Relaxed structures from a DFT study of a neutral Al atom on Ga's site in clean GaAs(001)-β2(2×4)

They can include metastable forms and reference structures, such as a clean host or a free molecule. Learned potentials proposed many of the starting structures, and made any amorphous part.

A slab (AlAs88Ga75H24), relaxed in r2SCAN+rVV10 with the first 56 atoms held:
188
Lattice="15.9741 0 0 0 15.9741 0 0 0 27.5" pbc="T T F"
H 0.833 0 6
H 3.16 0 6
H 7.154 0 6
H 8.82 0 6
H 11.147 0 6
H 15.141 0 6
H 3.16 3.994 6
H 4.827 3.994 6
H 7.154 3.994 6
H 11.147 3.994 6
H 12.814 3.994 6
H 15.141 3.994 6
H 0.833 7.987 6
H 3.16 7.987 6
H 7.154 7.987 6
H 8.82 7.987 6
H 11.147 7.987 6
H 15.141 7.987 6
H 3.16 11.981 6
H 4.827 11.981 6
H 7.154 11.981 6
H 11.147 11.981 6
H 12.814 11.981 6
H 15.141 11.981 6
As 1.997 0 6.994
As 5.99 0 6.994
As 9.984 0 6.994
As 13.977 0 6.994
As 1.997 3.994 6.994
As 5.99 3.994 6.994
As 9.984 3.994 6.994
As 13.977 3.994 6.994
As 1.997 7.987 6.994
As 5.99 7.987 6.994
As 9.984 7.987 6.994
As 13.977 7.987 6.994
As 1.997 11.981 6.994
As 5.99 11.981 6.994
As 9.984 11.981 6.994
As 13.977 11.981 6.994
Ga 1.997 1.997 8.406
Ga 5.99 1.997 8.406
Ga 9.984 1.997 8.406
Ga 13.977 1.997 8.406
Ga 1.997 5.99 8.406
Ga 5.99 5.99 8.406
Ga 9.984 5.99 8.406
Ga 13.977 5.99 8.406
Ga 1.997 9.984 8.406
Ga 5.99 9.984 8.406
Ga 9.984 9.984 8.406
Ga 13.977 9.984 8.406
Ga 1.997 13.977 8.406
Ga 5.99 13.977 8.406
Ga 9.984 13.977 8.406
Ga 13.977 13.977 8.406
As 0.02 2.02 9.823
As 4.008 1.957 9.829
As 8.013 2.024 9.829
As 12.001 1.953 9.823
As 0.02 5.964 9.812
As 4.015 6.032 9.808
As 8.004 5.96 9.809
As 12 6.036 9.811
As 4.008 9.944 9.829
As 12.001 9.94 9.823
As 0.02 10.007 9.822
As 8.013 10.011 9.829
As 8.004 13.947 9.809
As 0.02 13.951 9.812
As 4.015 14.02 9.808
As 11.999 14.023 9.812
Ga 0.1 3.998 11.242
Ga 4.037 4.008 11.185
Ga 12.039 4.001 11.174
Ga 0.049 7.979 11.223
Ga 8.049 7.971 11.215
Ga 0.1 11.985 11.241
Ga 4.037 11.995 11.185
Ga 12.039 11.988 11.173
Ga 0.049 15.966 11.223
Ga 8.049 15.958 11.215
Ga 8.102 4.007 11.253
Ga 4.091 7.973 11.28
Ga 12.09 7.981 11.287
Ga 8.102 11.994 11.252
Ga 4.091 15.961 11.28
Ga 12.09 15.968 11.287
As 2.076 4.026 12.644
As 6.054 3.993 12.588
As 10.094 4.026 12.643
As 14.04 4.012 12.589
As 2.076 12.013 12.643
As 6.053 11.98 12.588
As 10.094 12.012 12.643
As 14.04 11.999 12.588
As 2.059 7.954 12.654
As 6.085 7.983 12.679
As 10.05 7.954 12.654
As 14.071 7.968 12.702
As 2.059 15.942 12.654
As 10.05 15.942 12.654
As 6.085 15.971 12.679
As 14.071 15.955 12.702
Ga 2.098 2.012 13.995
Ga 6.065 2.03 14.041
Ga 10.034 2.012 13.995
Ga 14.051 2.044 14.024
Ga 6.066 5.952 14.04
Ga 2.097 9.998 13.994
Ga 6.065 10.017 14.04
Ga 10.034 9.998 13.994
Ga 14.052 10.032 14.024
Ga 6.066 13.939 14.04
Ga 14.053 5.939 14.097
Ga 2.005 5.972 14.133
Ga 10.128 5.972 14.132
Ga 14.053 13.925 14.097
Ga 2.004 13.959 14.131
Ga 10.128 13.959 14.131
As 0.119 2.046 15.372
As 4.069 2.047 15.44
As 12.012 2.031 15.374
As 8.062 2.057 15.439
As 0.119 10.034 15.372
As 4.068 10.032 15.439
As 8.063 10.042 15.437
As 12.012 10.019 15.374
As 4.066 5.936 15.455
As 8.067 5.926 15.454
As 4.065 13.923 15.453
As 8.068 13.913 15.452
As 0.007 5.954 15.608
As 12.126 5.959 15.609
As 0.006 13.941 15.607
As 12.126 13.946 15.608
Ga 4.054 0 16.747
Ga 8.079 0.001 16.735
Ga 4.058 7.989 16.748
Ga 8.076 7.989 16.736
Ga 12.3 0.117 16.836
Ga 15.809 0.121 16.824
Ga 12.3 8.105 16.836
Ga 15.809 8.109 16.825
Ga 12.218 3.867 16.977
Ga 15.891 3.871 16.985
Ga 4.122 3.987 16.962
Ga 8.014 3.988 16.969
Ga 12.217 11.855 16.977
Ga 15.891 11.859 16.986
Ga 4.119 11.974 16.958
Ga 8.016 11.974 16.966
As 1.966 0.013 18.096
As 10.162 0.013 18.093
As 1.967 8.003 18.095
As 6.07 7.975 18.083
As 10.162 8.004 18.092
As 6.07 15.971 18.075
As 14.058 0.705 18.439
As 2.081 3.978 18.398
As 10.057 3.979 18.399
As 14.058 8.693 18.439
As 2.082 11.968 18.4
As 10.056 11.968 18.402
As 14.052 3.231 18.498
As 6.066 3.988 18.516
As 14.052 11.219 18.499
As 6.066 11.969 18.503
Ga 2.664 6.129 19.436
Ga 9.47 6.129 19.436
Ga 2.663 14.117 19.444
Ga 9.471 14.117 19.444
Ga 2.682 1.853 19.472
Ga 9.453 1.853 19.473
Ga 2.681 9.842 19.473
Ga 9.454 9.842 19.474
Ga 6.069 1.774 19.734
Ga 6.068 9.762 19.738
Ga 6.069 14.181 19.723
Al 6.068 6.205 19.757
As 4.101 6.72 21.239
As 8.035 6.719 21.241
As 4.123 14.706 21.235
As 8.013 14.705 21.238
As 4.132 1.237 21.256
As 8.004 1.238 21.258
As 4.131 9.228 21.261
As 8.006 9.228 21.263

A slab (AlAs88Ga75H24), relaxed in r2SCAN+rVV10 with the first 56 atoms held:
188
Lattice="15.9741 0 0 0 15.9741 0 0 0 27.5" pbc="T T F"
H 0.833 0 6
H 3.16 0 6
H 7.154 0 6
H 8.82 0 6
H 11.147 0 6
H 15.141 0 6
H 3.16 3.994 6
H 4.827 3.994 6
H 7.154 3.994 6
H 11.147 3.994 6
H 12.814 3.994 6
H 15.141 3.994 6
H 0.833 7.987 6
H 3.16 7.987 6
H 7.154 7.987 6
H 8.82 7.987 6
H 11.147 7.987 6
H 15.141 7.987 6
H 3.16 11.981 6
H 4.827 11.981 6
H 7.154 11.981 6
H 11.147 11.981 6
H 12.814 11.981 6
H 15.141 11.981 6
As 1.997 0 6.994
As 5.99 0 6.994
As 9.984 0 6.994
As 13.977 0 6.994
As 1.997 3.994 6.994
As 5.99 3.994 6.994
As 9.984 3.994 6.994
As 13.977 3.994 6.994
As 1.997 7.987 6.994
As 5.99 7.987 6.994
As 9.984 7.987 6.994
As 13.977 7.987 6.994
As 1.997 11.981 6.994
As 5.99 11.981 6.994
As 9.984 11.981 6.994
As 13.977 11.981 6.994
Ga 1.997 1.997 8.406
Ga 5.99 1.997 8.406
Ga 9.984 1.997 8.406
Ga 13.977 1.997 8.406
Ga 1.997 5.99 8.406
Ga 5.99 5.99 8.406
Ga 9.984 5.99 8.406
Ga 13.977 5.99 8.406
Ga 1.997 9.984 8.406
Ga 5.99 9.984 8.406
Ga 9.984 9.984 8.406
Ga 13.977 9.984 8.406
Ga 1.997 13.977 8.406
Ga 5.99 13.977 8.406
Ga 9.984 13.977 8.406
Ga 13.977 13.977 8.406
As 0.02 2.02 9.823
As 4.008 1.957 9.829
As 8.013 2.024 9.829
As 12.001 1.953 9.823
As 0.02 5.964 9.812
As 4.015 6.033 9.808
As 8.004 5.96 9.809
As 12 6.036 9.811
As 4.008 9.944 9.829
As 12.001 9.94 9.823
As 0.02 10.007 9.822
As 8.013 10.011 9.829
As 8.004 13.946 9.809
As 0.02 13.951 9.812
As 4.015 14.019 9.808
As 12 14.023 9.812
Ga 0.1 3.998 11.241
Ga 4.037 4.008 11.185
Ga 12.039 4.001 11.173
Ga 0.049 7.979 11.223
Ga 8.049 7.971 11.215
Ga 0.1 11.985 11.242
Ga 4.037 11.995 11.185
Ga 12.039 11.988 11.174
Ga 0.049 15.966 11.223
Ga 8.049 15.958 11.215
Ga 8.102 4.007 11.252
Ga 4.091 7.974 11.28
Ga 12.09 7.981 11.287
Ga 8.102 11.994 11.253
Ga 4.091 15.96 11.28
Ga 12.09 15.968 11.287
As 2.076 4.027 12.643
As 6.054 3.993 12.588
As 10.095 4.026 12.643
As 14.04 4.012 12.588
As 2.076 12.013 12.644
As 6.053 11.98 12.588
As 10.094 12.013 12.643
As 14.04 11.999 12.589
As 2.059 7.955 12.654
As 6.085 7.984 12.679
As 10.05 7.954 12.654
As 14.071 7.968 12.702
As 2.059 15.941 12.654
As 10.05 15.94 12.654
As 6.085 15.97 12.679
As 14.071 15.956 12.702
Ga 2.097 2.012 13.993
Ga 6.065 2.03 14.04
Ga 10.035 2.011 13.993
Ga 14.051 2.045 14.024
Ga 6.066 5.952 14.04
Ga 2.097 9.999 13.995
Ga 6.065 10.017 14.041
Ga 10.034 9.999 13.994
Ga 14.051 10.031 14.025
Ga 6.066 13.939 14.04
Ga 14.053 5.938 14.096
Ga 2.005 5.973 14.132
Ga 10.128 5.972 14.132
Ga 14.053 13.926 14.096
Ga 2.005 13.959 14.133
Ga 10.127 13.958 14.133
As 0.119 2.047 15.373
As 4.067 2.046 15.438
As 12.012 2.031 15.374
As 8.064 2.056 15.436
As 0.119 10.033 15.373
As 4.068 10.032 15.44
As 8.063 10.042 15.439
As 12.012 10.018 15.374
As 4.066 5.936 15.454
As 8.067 5.926 15.453
As 4.067 13.921 15.456
As 8.066 13.912 15.455
As 0.006 5.954 15.607
As 12.126 5.959 15.608
As 0.006 13.941 15.607
As 12.126 13.946 15.608
Ga 4.054 0.001 16.747
Ga 8.079 0.001 16.735
Ga 4.058 7.986 16.748
Ga 8.076 7.986 16.736
Ga 12.3 0.118 16.836
Ga 15.808 0.122 16.824
Ga 12.3 8.104 16.835
Ga 15.808 8.108 16.824
Ga 12.217 3.868 16.977
Ga 15.891 3.872 16.986
Ga 4.119 3.987 16.958
Ga 8.016 3.987 16.966
Ga 12.218 11.855 16.977
Ga 15.89 11.859 16.985
Ga 4.122 11.974 16.962
Ga 8.014 11.974 16.97
As 1.966 0.014 18.095
As 6.07 0.006 18.075
As 10.162 0.014 18.093
As 1.966 7.998 18.095
As 6.07 8.002 18.083
As 10.163 7.998 18.092
As 14.058 0.706 18.439
As 2.083 3.98 18.4
As 10.056 3.981 18.402
As 14.058 8.692 18.439
As 2.081 11.97 18.397
As 10.057 11.97 18.399
As 14.052 3.232 18.498
As 6.066 3.984 18.503
As 14.052 11.218 18.498
As 6.066 11.965 18.517
Ga 2.662 6.129 19.445
Ga 9.472 6.129 19.445
Ga 2.663 14.118 19.444
Ga 9.471 14.118 19.444
Ga 2.682 1.854 19.471
Ga 9.453 1.854 19.472
Ga 2.683 9.842 19.463
Ga 9.452 9.842 19.465
Ga 6.069 1.779 19.74
Ga 6.069 6.198 19.721
Ga 6.069 14.185 19.718
Al 6.068 9.754 19.774
As 4.123 6.715 21.238
As 8.013 6.715 21.24
As 4.125 14.707 21.234
As 8.011 14.706 21.236
As 4.131 1.238 21.258
As 8.005 1.238 21.26
As 4.108 9.224 21.262
As 8.028 9.224 21.264

A slab (AlAs88Ga75H24), relaxed in r2SCAN+rVV10 with the first 56 atoms held:
188
Lattice="15.9741 0 0 0 15.9741 0 0 0 27.5" pbc="T T F"
H 0.833 0 6
H 3.16 0 6
H 7.154 0 6
H 8.82 0 6
H 11.147 0 6
H 15.141 0 6
H 3.16 3.994 6
H 4.827 3.994 6
H 7.154 3.994 6
H 11.147 3.994 6
H 12.814 3.994 6
H 15.141 3.994 6
H 0.833 7.987 6
H 3.16 7.987 6
H 7.154 7.987 6
H 8.82 7.987 6
H 11.147 7.987 6
H 15.141 7.987 6
H 3.16 11.981 6
H 4.827 11.981 6
H 7.154 11.981 6
H 11.147 11.981 6
H 12.814 11.981 6
H 15.141 11.981 6
As 1.997 0 6.994
As 5.99 0 6.994
As 9.984 0 6.994
As 13.977 0 6.994
As 1.997 3.994 6.994
As 5.99 3.994 6.994
As 9.984 3.994 6.994
As 13.977 3.994 6.994
As 1.997 7.987 6.994
As 5.99 7.987 6.994
As 9.984 7.987 6.994
As 13.977 7.987 6.994
As 1.997 11.981 6.994
As 5.99 11.981 6.994
As 9.984 11.981 6.994
As 13.977 11.981 6.994
Ga 1.997 1.997 8.406
Ga 5.99 1.997 8.406
Ga 9.984 1.997 8.406
Ga 13.977 1.997 8.406
Ga 1.997 5.99 8.406
Ga 5.99 5.99 8.406
Ga 9.984 5.99 8.406
Ga 13.977 5.99 8.406
Ga 1.997 9.984 8.406
Ga 5.99 9.984 8.406
Ga 9.984 9.984 8.406
Ga 13.977 9.984 8.406
Ga 1.997 13.977 8.406
Ga 5.99 13.977 8.406
Ga 9.984 13.977 8.406
Ga 13.977 13.977 8.406
As 0.02 2.021 9.822
As 4.008 1.957 9.829
As 8.013 2.024 9.83
As 12.001 1.953 9.823
As 0.02 5.964 9.812
As 4.015 6.032 9.809
As 8.004 5.959 9.809
As 12 6.036 9.811
As 4.008 9.944 9.829
As 12.001 9.94 9.823
As 0.02 10.007 9.822
As 8.013 10.011 9.829
As 8.004 13.947 9.808
As 0.02 13.951 9.812
As 4.015 14.02 9.809
As 12 14.023 9.811
Ga 0.1 3.998 11.242
Ga 4.037 4.008 11.186
Ga 12.038 4.001 11.174
Ga 0.049 7.979 11.223
Ga 8.049 7.971 11.215
Ga 0.101 11.985 11.241
Ga 4.037 11.995 11.185
Ga 12.039 11.988 11.173
Ga 0.049 15.966 11.222
Ga 8.049 15.958 11.215
Ga 8.102 4.007 11.253
Ga 4.092 7.973 11.28
Ga 12.09 7.981 11.286
Ga 8.102 11.994 11.252
Ga 4.092 15.961 11.28
Ga 12.09 15.968 11.286
As 2.076 4.026 12.644
As 6.054 3.993 12.589
As 10.094 4.026 12.643
As 14.04 4.012 12.589
As 2.076 12.013 12.644
As 6.054 11.98 12.588
As 10.094 12.013 12.643
As 14.041 11.999 12.588
As 2.059 7.954 12.654
As 6.085 7.983 12.68
As 10.05 7.954 12.654
As 14.071 7.968 12.702
As 2.059 15.941 12.654
As 10.05 15.941 12.654
As 6.085 15.971 12.68
As 14.071 15.956 12.702
Ga 2.097 2.012 13.994
Ga 6.065 2.03 14.042
Ga 10.034 2.011 13.993
Ga 14.051 2.045 14.024
Ga 6.066 5.952 14.042
Ga 2.097 9.999 13.995
Ga 6.065 10.016 14.041
Ga 10.035 9.998 13.993
Ga 14.052 10.032 14.023
Ga 6.066 13.939 14.04
Ga 14.052 5.938 14.097
Ga 2.004 5.972 14.132
Ga 10.128 5.972 14.132
Ga 14.053 13.926 14.096
Ga 2.005 13.959 14.132
Ga 10.128 13.958 14.132
As 0.119 2.046 15.373
As 4.068 2.046 15.44
As 12.011 2.032 15.373
As 8.064 2.056 15.439
As 0.119 10.034 15.372
As 4.068 10.032 15.44
As 8.064 10.043 15.438
As 12.013 10.02 15.371
As 4.065 5.935 15.455
As 8.068 5.927 15.456
As 4.066 13.922 15.455
As 8.067 13.912 15.453
As 0.006 5.954 15.608
As 12.125 5.959 15.609
As 0.006 13.941 15.608
As 12.127 13.946 15.607
Ga 4.054 0 16.747
Ga 8.079 0 16.735
Ga 4.054 7.987 16.749
Ga 8.079 7.99 16.738
Ga 12.301 0.117 16.834
Ga 15.809 0.121 16.825
Ga 12.295 8.107 16.833
Ga 15.807 8.109 16.824
Ga 12.212 3.867 16.978
Ga 15.889 3.871 16.985
Ga 4.117 3.987 16.96
Ga 8.018 3.986 16.969
Ga 12.218 11.856 16.975
Ga 15.891 11.859 16.986
Ga 4.119 11.974 16.96
Ga 8.017 11.974 16.969
As 1.966 0.013 18.097
As 6.07 0 18.076
As 10.164 0.01 18.092
As 1.964 8.001 18.096
As 6.069 7.985 18.08
As 10.164 8.002 18.102
As 14.057 0.706 18.439
As 2.08 3.979 18.399
As 10.056 3.981 18.415
As 14.055 8.693 18.437
As 2.082 11.967 18.401
As 10.058 11.968 18.401
As 14.049 3.232 18.498
As 6.066 3.983 18.506
As 14.051 11.219 18.498
As 6.066 11.968 18.506
Ga 2.656 6.129 19.445
Al 9.448 6.137 19.444
Ga 2.663 14.117 19.445
Ga 9.472 14.116 19.443
Ga 9.454 1.848 19.469
Ga 2.682 1.853 19.472
Ga 2.68 9.84 19.474
Ga 9.45 9.847 19.478
Ga 6.069 1.776 19.74
Ga 6.071 6.196 19.734
Ga 6.064 9.761 19.744
Ga 6.069 14.182 19.724
As 4.117 6.714 21.235
As 4.123 14.706 21.236
As 8.014 14.704 21.237
As 4.131 1.238 21.259
As 8.007 1.237 21.258
As 8.002 6.72 21.262
As 4.126 9.221 21.261
As 8.002 9.228 21.266

A slab (AlAs88Ga75H24), relaxed in r2SCAN+rVV10 with the first 56 atoms held:
188
Lattice="15.9741 0 0 0 15.9741 0 0 0 27.5" pbc="T T F"
H 0.833 0 6
H 3.16 0 6
H 7.154 0 6
H 8.82 0 6
H 11.147 0 6
H 15.141 0 6
H 3.16 3.994 6
H 4.827 3.994 6
H 7.154 3.994 6
H 11.147 3.994 6
H 12.814 3.994 6
H 15.141 3.994 6
H 0.833 7.987 6
H 3.16 7.987 6
H 7.154 7.987 6
H 8.82 7.987 6
H 11.147 7.987 6
H 15.141 7.987 6
H 3.16 11.981 6
H 4.827 11.981 6
H 7.154 11.981 6
H 11.147 11.981 6
H 12.814 11.981 6
H 15.141 11.981 6
As 1.997 0 6.994
As 5.99 0 6.994
As 9.984 0 6.994
As 13.977 0 6.994
As 1.997 3.994 6.994
As 5.99 3.994 6.994
As 9.984 3.994 6.994
As 13.977 3.994 6.994
As 1.997 7.987 6.994
As 5.99 7.987 6.994
As 9.984 7.987 6.994
As 13.977 7.987 6.994
As 1.997 11.981 6.994
As 5.99 11.981 6.994
As 9.984 11.981 6.994
As 13.977 11.981 6.994
Ga 1.997 1.997 8.406
Ga 5.99 1.997 8.406
Ga 9.984 1.997 8.406
Ga 13.977 1.997 8.406
Ga 1.997 5.99 8.406
Ga 5.99 5.99 8.406
Ga 9.984 5.99 8.406
Ga 13.977 5.99 8.406
Ga 1.997 9.984 8.406
Ga 5.99 9.984 8.406
Ga 9.984 9.984 8.406
Ga 13.977 9.984 8.406
Ga 1.997 13.977 8.406
Ga 5.99 13.977 8.406
Ga 9.984 13.977 8.406
Ga 13.977 13.977 8.406
As 0.02 2.02 9.822
As 4.008 1.957 9.829
As 8.013 2.024 9.829
As 12.001 1.953 9.823
As 0.02 5.964 9.812
As 4.015 6.033 9.808
As 8.004 5.96 9.809
As 12 6.036 9.811
As 4.008 9.944 9.829
As 12.001 9.94 9.823
As 0.02 10.007 9.822
As 8.013 10.011 9.829
As 8.004 13.947 9.809
As 0.02 13.951 9.812
As 4.015 14.019 9.809
As 12 14.023 9.812
Ga 0.101 3.998 11.241
Ga 4.037 4.008 11.185
Ga 12.039 4.001 11.173
Ga 0.049 7.98 11.223
Ga 8.049 7.971 11.215
Ga 0.1 11.985 11.242
Ga 4.037 11.995 11.186
Ga 12.039 11.988 11.174
Ga 0.049 15.966 11.222
Ga 8.049 15.958 11.215
Ga 8.102 4.007 11.252
Ga 4.092 7.974 11.28
Ga 12.09 7.981 11.287
Ga 8.102 11.994 11.253
Ga 4.092 15.96 11.28
Ga 12.09 15.968 11.286
As 2.076 4.027 12.643
As 6.054 3.993 12.588
As 10.094 4.026 12.643
As 14.041 4.012 12.588
As 2.076 12.013 12.644
As 6.054 11.98 12.589
As 10.094 12.013 12.643
As 14.04 11.998 12.589
As 2.059 7.955 12.654
As 6.085 7.984 12.68
As 10.05 7.954 12.654
As 14.071 7.968 12.702
As 2.059 15.941 12.654
As 10.05 15.941 12.654
As 6.085 15.97 12.68
As 14.071 15.955 12.702
Ga 2.097 2.012 13.994
Ga 6.065 2.03 14.04
Ga 10.035 2.011 13.993
Ga 14.052 2.044 14.023
Ga 6.066 5.952 14.041
Ga 2.096 9.999 13.995
Ga 6.065 10.017 14.042
Ga 10.034 9.998 13.994
Ga 14.05 10.032 14.025
Ga 6.066 13.939 14.041
Ga 14.053 5.938 14.095
Ga 2.005 5.973 14.132
Ga 10.128 5.972 14.131
Ga 14.052 13.925 14.097
Ga 2.005 13.96 14.132
Ga 10.128 13.959 14.132
As 0.12 2.046 15.372
As 4.068 2.046 15.439
As 12.013 2.03 15.372
As 8.063 2.056 15.437
As 0.118 10.033 15.373
As 4.067 10.033 15.44
As 8.064 10.042 15.44
As 12.01 10.018 15.375
As 4.066 5.936 15.455
As 8.068 5.926 15.454
As 4.066 13.923 15.455
As 8.068 13.912 15.454
As 0.006 5.954 15.607
As 12.127 5.957 15.606
As 0.006 13.941 15.607
As 12.126 13.945 15.608
Ga 4.054 0.001 16.747
Ga 8.079 0.002 16.735
Ga 4.053 7.988 16.749
Ga 8.078 7.986 16.738
Ga 12.301 0.117 16.834
Ga 15.809 0.121 16.825
Ga 12.295 8.101 16.834
Ga 15.807 8.108 16.824
Ga 12.218 3.866 16.976
Ga 15.891 3.871 16.985
Ga 4.119 3.988 16.96
Ga 8.017 3.987 16.968
Ga 12.213 11.856 16.978
Ga 15.889 11.859 16.985
Ga 4.117 11.974 16.96
Ga 8.017 11.975 16.97
As 1.966 0.014 18.097
As 6.07 0.003 18.076
As 10.164 0.017 18.091
As 1.964 8.001 18.096
As 6.069 7.991 18.08
As 10.163 8 18.1
As 14.058 0.705 18.439
As 2.082 3.981 18.4
As 10.058 3.98 18.401
As 14.054 8.691 18.437
As 2.08 11.969 18.399
As 10.055 11.968 18.415
As 14.052 3.231 18.498
As 6.067 3.985 18.506
As 14.049 11.218 18.498
As 6.065 11.97 18.506
Ga 2.661 6.131 19.446
Ga 9.468 6.125 19.448
Ga 2.663 14.118 19.445
Ga 9.472 14.123 19.44
Ga 2.683 1.854 19.472
Ga 9.454 1.856 19.472
Ga 2.676 9.842 19.473
Al 9.432 9.833 19.475
Ga 6.069 1.778 19.741
Ga 6.064 6.198 19.727
Ga 6.069 14.184 19.724
Ga 6.071 9.763 19.751
As 4.119 6.723 21.239
As 8.01 6.714 21.243
As 4.123 14.707 21.236
As 8.015 14.706 21.236
As 4.131 1.238 21.259
As 8.007 1.239 21.26
As 4.125 9.23 21.258
As 7.995 9.221 21.285

A slab (AlAs88Ga75H24), relaxed in r2SCAN+rVV10 with the first 56 atoms held:
188
Lattice="15.9741 0 0 0 15.9741 0 0 0 27.5" pbc="T T F"
H 0.833 0 6
H 3.16 0 6
H 7.154 0 6
H 8.82 0 6
H 11.147 0 6
H 15.141 0 6
H 3.16 3.994 6
H 4.827 3.994 6
H 7.154 3.994 6
H 11.147 3.994 6
H 12.814 3.994 6
H 15.141 3.994 6
H 0.833 7.987 6
H 3.16 7.987 6
H 7.154 7.987 6
H 8.82 7.987 6
H 11.147 7.987 6
H 15.141 7.987 6
H 3.16 11.981 6
H 4.827 11.981 6
H 7.154 11.981 6
H 11.147 11.981 6
H 12.814 11.981 6
H 15.141 11.981 6
As 1.997 0 6.994
As 5.99 0 6.994
As 9.984 0 6.994
As 13.977 0 6.994
As 1.997 3.994 6.994
As 5.99 3.994 6.994
As 9.984 3.994 6.994
As 13.977 3.994 6.994
As 1.997 7.987 6.994
As 5.99 7.987 6.994
As 9.984 7.987 6.994
As 13.977 7.987 6.994
As 1.997 11.981 6.994
As 5.99 11.981 6.994
As 9.984 11.981 6.994
As 13.977 11.981 6.994
Ga 1.997 1.997 8.406
Ga 5.99 1.997 8.406
Ga 9.984 1.997 8.406
Ga 13.977 1.997 8.406
Ga 1.997 5.99 8.406
Ga 5.99 5.99 8.406
Ga 9.984 5.99 8.406
Ga 13.977 5.99 8.406
Ga 1.997 9.984 8.406
Ga 5.99 9.984 8.406
Ga 9.984 9.984 8.406
Ga 13.977 9.984 8.406
Ga 1.997 13.977 8.406
Ga 5.99 13.977 8.406
Ga 9.984 13.977 8.406
Ga 13.977 13.977 8.406
As 0.019 2.02 9.823
As 4.008 1.957 9.828
As 8.013 2.024 9.83
As 12.001 1.953 9.823
As 0.02 5.964 9.812
As 4.015 6.032 9.808
As 8.004 5.96 9.809
As 12 6.036 9.812
As 4.008 9.944 9.829
As 12.001 9.94 9.823
As 0.019 10.007 9.823
As 8.013 10.011 9.83
As 8.004 13.947 9.809
As 0.02 13.951 9.812
As 4.015 14.02 9.808
As 12 14.023 9.811
Ga 0.1 3.998 11.242
Ga 4.037 4.008 11.185
Ga 12.039 4.001 11.174
Ga 0.049 7.979 11.223
Ga 8.049 7.971 11.215
Ga 0.1 11.985 11.242
Ga 4.037 11.996 11.185
Ga 12.039 11.988 11.173
Ga 0.049 15.966 11.223
Ga 8.049 15.958 11.215
Ga 8.102 4.007 11.253
Ga 4.092 7.973 11.28
Ga 12.09 7.981 11.287
Ga 8.102 11.994 11.252
Ga 4.091 15.96 11.28
Ga 12.091 15.968 11.287
As 2.076 4.026 12.643
As 6.053 3.993 12.587
As 10.095 4.025 12.642
As 14.04 4.012 12.59
As 2.076 12.014 12.643
As 6.053 11.98 12.587
As 10.095 12.014 12.642
As 14.04 11.998 12.59
As 2.059 7.954 12.654
As 6.084 7.983 12.679
As 10.05 7.954 12.654
As 14.071 7.968 12.703
As 2.059 15.941 12.654
As 10.051 15.941 12.654
As 6.084 15.97 12.679
As 14.071 15.955 12.703
Ga 2.097 2.012 13.994
Ga 6.065 2.03 14.04
Ga 10.034 2.011 13.994
Ga 14.051 2.044 14.025
Ga 6.067 5.951 14.04
Ga 2.098 9.999 13.994
Ga 6.066 10.018 14.04
Ga 10.033 10.001 13.993
Ga 14.051 10.031 14.025
Ga 6.066 13.939 14.04
Ga 14.052 5.939 14.098
Ga 2.005 5.972 14.132
Ga 10.126 5.97 14.131
Ga 14.052 13.925 14.098
Ga 2.005 13.96 14.132
Ga 10.128 13.959 14.132
As 0.119 2.046 15.373
As 4.068 2.046 15.439
As 12.011 2.031 15.375
As 8.063 2.053 15.438
As 0.12 10.034 15.372
As 4.068 10.032 15.439
As 8.063 10.042 15.439
As 12.01 10.017 15.375
As 4.066 5.936 15.454
As 8.066 5.927 15.456
As 4.066 13.922 15.455
As 8.067 13.915 15.453
As 0.007 5.954 15.608
As 12.125 5.958 15.609
As 0.007 13.941 15.608
As 12.126 13.945 15.61
Ga 4.055 0.001 16.748
Ga 8.078 0.001 16.736
Ga 4.054 7.988 16.749
Al 8.091 7.988 16.745
Ga 12.299 0.117 16.837
Ga 15.809 0.121 16.826
Ga 12.304 8.103 16.838
Ga 15.812 8.109 16.824
Ga 12.218 3.868 16.979
Ga 15.891 3.872 16.987
Ga 4.119 3.988 16.96
Ga 8.016 3.984 16.965
Ga 12.218 11.853 16.978
Ga 15.891 11.859 16.986
Ga 4.119 11.974 16.96
Ga 8.016 11.977 16.965
As 1.966 0.014 18.097
As 6.069 0.001 18.077
As 10.162 0.013 18.095
As 1.967 8.001 18.099
As 6.071 7.988 18.072
As 10.166 7.999 18.105
As 14.058 0.705 18.44
As 2.083 3.981 18.401
As 10.054 3.979 18.403
As 14.062 8.692 18.439
As 2.083 11.968 18.401
As 10.054 11.968 18.403
As 14.052 3.231 18.5
As 6.067 3.983 18.504
As 14.053 11.217 18.499
As 6.066 11.969 18.505
Ga 2.663 6.13 19.446
Ga 2.663 14.118 19.446
Ga 9.47 14.117 19.446
Ga 2.682 1.854 19.473
Ga 9.452 1.853 19.475
Ga 9.464 6.126 19.45
Ga 2.682 9.842 19.474
Ga 9.447 9.844 19.478
Ga 6.068 1.777 19.741
Ga 6.066 6.198 19.724
Ga 6.066 9.761 19.741
Ga 6.068 14.183 19.724
As 4.121 6.72 21.239
As 8.009 6.718 21.246
As 4.123 14.706 21.237
As 8.012 14.705 21.24
As 4.131 1.238 21.26
As 8.005 1.238 21.262
As 4.129 9.223 21.262
As 8.002 9.224 21.268
